Relaxed surfaces of BaTa4O6 (P4/mmm)

Miller indices refer to the conventional cell with roughly a = 4.2 Å, c = 8.3 Å. A slab's termination, or an adsorbate's site, needn't be the most stable one. Unless it was free, the lattice is the bulk crystal's, which may come from another functional.

A (001) slab (1 Ba, 6 O and 4 Ta atoms), relaxed in RPBE with the first 5 atoms held:
11
Lattice="4.235 0 0 0 4.235 0 0 0 22.0953" pbc="T T F"
O 2.117 2.117 6.701
Ba 0 0 6.772
O 2.117 0 8.663
O 0 2.117 8.663
Ta 2.117 2.117 8.776
O 0 0 10.79
Ta 2.117 0 10.853
Ta 0 2.117 10.853
Ta 2.117 2.117 12.795
O 2.117 0 12.939
O 0 2.117 12.939

A (001) slab (1 Ba, 6 O and 4 Ta atoms), relaxed in RPBE with the first 6 atoms held:
11
Lattice="4.235 0 0 0 4.235 0 0 0 22.0953" pbc="T T F"
O 2.117 0 6.693
O 0 2.117 6.693
Ta 2.117 2.117 6.835
O 0 0 8.791
Ta 2.117 0 8.791
Ta 0 2.117 8.791
Ta 2.117 2.117 10.877
O 2.117 0 10.968
O 0 2.117 10.968
Ba 0 0 12.859
O 2.117 2.117 12.939

A (001) slab with N added as an adsorbate (2 Ba, 1 N, 12 O and 8 Ta atoms), relaxed in RPBE with the first 10 atoms held:
23
Lattice="4.235 4.235 0 -4.235 4.235 0 0 0 22.0953" pbc="T T F"
O -2.117 2.117 6.701
O 2.117 2.117 6.701
Ba 0 0 6.772
Ba 0 4.235 6.772
O 0 2.117 8.663
O -2.117 4.235 8.663
O 2.117 4.235 8.663
O 0 6.352 8.663
Ta -2.117 2.117 8.776
Ta 2.117 2.117 8.776
O 0 0 10.829
O 0 4.235 10.829
Ta -0.067 2.118 10.857
Ta -2.117 4.168 10.857
Ta 2.118 4.302 10.858
Ta 0.067 6.353 10.858
Ta -2.117 2.118 12.874
O -0.024 2.117 12.896
O -2.118 4.211 12.896
O 2.117 4.258 12.895
O 0.023 6.352 12.895
Ta 2.116 2.116 13.399
N 2.116 2.116 15.121

A (001) slab (2 Ba, 12 O and 8 Ta atoms), relaxed in RPBE with the first 10 atoms held:
22
Lattice="4.235 4.235 0 -4.235 4.235 0 0 0 22.0953" pbc="T T F"
O -2.117 2.117 6.701
O 2.117 2.117 6.701
Ba 0 0 6.772
Ba 0 4.235 6.772
O 0 2.117 8.663
O -2.117 4.235 8.663
O 2.117 4.235 8.663
O 0 6.352 8.663
Ta -2.117 2.117 8.776
Ta 2.117 2.117 8.776
O 0 0 10.784
O 0 4.235 10.784
Ta 0 2.117 10.852
Ta -2.118 4.235 10.852
Ta 2.117 4.235 10.852
Ta 0 6.352 10.852
Ta -2.118 2.117 12.793
Ta 2.117 2.117 12.793
O 0 2.117 12.939
O -2.118 4.235 12.939
O 2.118 4.235 12.939
O 0 6.353 12.939

A (001) slab with F added as an adsorbate (8 Ba, 1 F, 48 O and 32 Ta atoms), relaxed in r2SCAN with the first 44 atoms held:
89
Lattice="8.3646 0 0 0 8.3646 0 0 0 30.1961" pbc="T T F"
O 2.091 0 6.676
O 6.273 0 6.676
O 0 2.091 6.676
O 4.182 2.091 6.676
O 2.091 4.182 6.676
O 6.273 4.182 6.676
O 0 6.273 6.676
O 4.182 6.273 6.676
Ta 2.091 2.091 6.814
Ta 6.273 2.091 6.814
Ta 2.091 6.273 6.814
Ta 6.273 6.273 6.814
Ta 2.091 0 8.745
Ta 6.273 0 8.745
Ta 0 2.091 8.745
Ta 4.182 2.091 8.745
Ta 2.091 4.182 8.745
Ta 6.273 4.182 8.745
Ta 0 6.273 8.745
Ta 4.182 6.273 8.745
O 0 0 8.8
O 4.182 0 8.8
O 0 4.182 8.8
O 4.182 4.182 8.8
Ta 2.091 2.091 10.772
Ta 6.273 2.091 10.772
Ta 2.091 6.273 10.772
Ta 6.273 6.273 10.772
O 2.091 0 10.889
O 6.273 0 10.889
O 0 2.091 10.889
O 4.182 2.091 10.889
O 2.091 4.182 10.889
O 6.273 4.182 10.889
O 0 6.273 10.889
O 4.182 6.273 10.889
Ba 0 0 12.862
Ba 4.182 0 12.862
O 2.091 2.091 12.862
O 6.273 2.091 12.862
Ba 0 4.182 12.862
Ba 4.182 4.182 12.862
O 2.091 6.273 12.862
O 6.273 6.273 12.862
O 0 2.091 14.836
O 4.182 2.091 14.811
O 2.088 4.184 14.83
O 6.276 4.184 14.83
O 0 6.273 14.832
O 4.182 6.273 14.833
O 2.088 8.363 14.83
O 6.276 8.363 14.83
Ta 2.092 6.274 14.948
Ta 6.273 6.274 14.948
Ta 2.089 2.092 14.95
Ta 6.276 2.092 14.95
Ta 4.182 2.092 16.923
Ta 2.091 4.19 16.95
Ta 6.274 4.19 16.95
O 0 0 16.956
Ta 0 2.091 16.953
O 0 4.183 16.955
O 4.182 4.185 16.953
Ta 0 6.273 16.953
Ta 4.182 6.274 16.961
Ta 2.091 8.355 16.951
O 4.182 8.363 16.954
Ta 6.274 8.355 16.951
Ta 2.104 2.094 18.97
O 4.182 2.09 19.021
Ta 6.261 2.094 18.97
Ta 2.069 6.273 19.032
Ta 6.296 6.273 19.032
O 2.096 0.004 19.081
O 6.268 0.004 19.081
O 0 2.087 19.107
O 2.096 4.185 19.08
O 6.269 4.185 19.08
O 0 6.278 19.091
O 4.182 6.271 19.078
Ba 4.182 0.024 20.98
O 2.249 2.119 20.957
O 6.116 2.12 20.957
Ba 4.182 4.159 20.976
O 2.146 6.304 21.029
O 6.218 6.303 21.029
Ba 0 0.097 21.181
Ba 0 3.904 21.23
F 0 1.979 22.831

A (001) slab with F added as an adsorbate (8 Ba, 1 F, 48 O and 32 Ta atoms), relaxed in r2SCAN with the first 44 atoms held:
89
Lattice="8.3646 0 0 0 8.3646 0 0 0 30.1961" pbc="T T F"
Ba 0 0 6.747
Ba 4.182 0 6.747
O 2.091 2.091 6.672
O 6.273 2.091 6.672
Ba 0 4.182 6.747
Ba 4.182 4.182 6.747
O 2.091 6.273 6.672
O 6.273 6.273 6.672
O 2.091 0 8.606
O 6.273 0 8.606
O 0 2.091 8.606
O 4.182 2.091 8.606
O 2.091 4.182 8.606
O 6.273 4.182 8.606
O 0 6.273 8.606
O 4.182 6.273 8.606
Ta 2.091 2.091 8.716
Ta 6.273 2.091 8.716
Ta 2.091 6.273 8.716
Ta 6.273 6.273 8.716
O 0 0 10.742
Ta 2.091 0 10.742
O 4.182 0 10.742
Ta 6.273 0 10.742
Ta 0 2.091 10.742
Ta 4.182 2.091 10.742
O 0 4.182 10.742
Ta 2.091 4.182 10.742
O 4.182 4.182 10.742
Ta 6.273 4.182 10.742
Ta 0 6.273 10.742
Ta 4.182 6.273 10.742
Ta 2.091 2.091 12.745
Ta 6.273 2.091 12.745
Ta 2.091 6.273 12.745
Ta 6.273 6.273 12.745
O 2.091 0 12.862
O 6.273 0 12.862
O 0 2.091 12.862
O 4.182 2.091 12.862
O 2.091 4.182 12.862
O 6.273 4.182 12.862
O 0 6.273 12.862
O 4.182 6.273 12.862
Ba 4.186 0.004 14.845
Ba 8.361 0.004 14.845
O 2.091 2.091 14.833
O 6.273 2.091 14.833
Ba 4.186 4.178 14.845
Ba 8.361 4.178 14.845
O 2.091 6.273 14.832
O 6.273 6.273 14.833
O 2.091 0 16.812
O 6.273 0.001 16.796
O -0.001 2.091 16.796
O 4.183 2.091 16.796
O 2.091 4.182 16.812
O 6.273 4.181 16.796
O 0 6.273 16.812
O 4.183 6.273 16.812
Ta 2.091 2.091 16.917
Ta 6.273 2.091 16.919
Ta 2.091 6.273 16.915
Ta 6.273 6.273 16.917
O 0 0 18.897
O 4.183 0 18.897
Ta 0.005 2.091 18.939
Ta 4.177 2.091 18.939
O 0 4.182 18.897
O 4.183 4.182 18.897
Ta 6.273 4.187 18.939
Ta 6.273 8.36 18.939
Ta 2.091 0.002 18.959
Ta 2.091 4.18 18.959
Ta 4.184 6.273 18.959
Ta 8.363 6.273 18.959
Ta 2.091 2.091 20.899
Ta 2.091 6.273 20.9
Ta 6.273 6.273 20.899
O 2.091 0 21.019
O 0.008 2.091 20.999
O 4.175 2.091 20.999
Ta 6.273 2.091 21.033
O 2.091 4.182 21.019
O 6.273 4.19 20.999
O 0 6.273 21.019
O 4.182 6.273 21.019
O 6.273 8.357 20.999
F 6.273 2.091 22.952

A (001) slab (8 Ba, 48 O and 32 Ta atoms), relaxed in r2SCAN with the first 44 atoms held:
88
Lattice="8.3646 0 0 0 8.3646 0 0 0 30.1961" pbc="T T F"
O 2.091 0 6.676
O 6.273 0 6.676
O 0 2.091 6.676
O 4.182 2.091 6.676
O 2.091 4.182 6.676
O 6.273 4.182 6.676
O 0 6.273 6.676
O 4.182 6.273 6.676
Ta 2.091 2.091 6.814
Ta 6.273 2.091 6.814
Ta 2.091 6.273 6.814
Ta 6.273 6.273 6.814
Ta 2.091 0 8.745
Ta 6.273 0 8.745
Ta 0 2.091 8.745
Ta 4.182 2.091 8.745
Ta 2.091 4.182 8.745
Ta 6.273 4.182 8.745
Ta 0 6.273 8.745
Ta 4.182 6.273 8.745
O 0 0 8.8
O 4.182 0 8.8
O 0 4.182 8.8
O 4.182 4.182 8.8
Ta 2.091 2.091 10.772
Ta 6.273 2.091 10.772
Ta 2.091 6.273 10.772
Ta 6.273 6.273 10.772
O 2.091 0 10.889
O 6.273 0 10.889
O 0 2.091 10.889
O 4.182 2.091 10.889
O 2.091 4.182 10.889
O 6.273 4.182 10.889
O 0 6.273 10.889
O 4.182 6.273 10.889
Ba 0 0 12.862
Ba 4.182 0 12.862
O 2.091 2.091 12.862
O 6.273 2.091 12.862
Ba 0 4.182 12.862
Ba 4.182 4.182 12.862
O 2.091 6.273 12.862
O 6.273 6.273 12.862
O 2.091 0 14.833
O 6.273 0 14.833
O 0 2.091 14.833
O 4.182 2.091 14.833
O 2.091 4.182 14.833
O 6.273 4.182 14.833
O 0 6.273 14.833
O 4.182 6.273 14.833
Ta 2.091 2.091 14.952
Ta 6.273 2.091 14.952
Ta 2.091 6.273 14.952
Ta 6.273 6.273 14.952
Ta 2.091 0 16.95
Ta 6.273 0 16.95
Ta 0 2.091 16.95
Ta 2.091 4.182 16.95
Ta 6.273 4.182 16.95
Ta 0 6.273 16.95
Ta 4.182 6.273 16.95
O 0 0 16.961
O 4.182 0 16.961
Ta 4.182 2.091 16.95
O 0 4.182 16.961
O 4.182 4.182 16.961
Ta 2.091 2.091 18.978
Ta 6.273 2.091 18.978
Ta 2.091 6.273 18.978
Ta 6.273 6.273 18.978
O 2.091 0 19.086
O 6.273 0 19.086
O 0 2.091 19.086
O 4.182 2.091 19.086
O 2.091 4.182 19.086
O 6.273 4.182 19.086
O 0 6.274 19.086
O 4.182 6.273 19.086
Ba 0 0.002 20.948
Ba 0 4.184 20.948
Ba 4.182 4.181 20.948
Ba 4.182 8.362 20.949
O 2.09 2.092 21.023
O 6.274 2.092 21.023
O 2.092 6.274 21.023
O 6.273 6.274 21.023
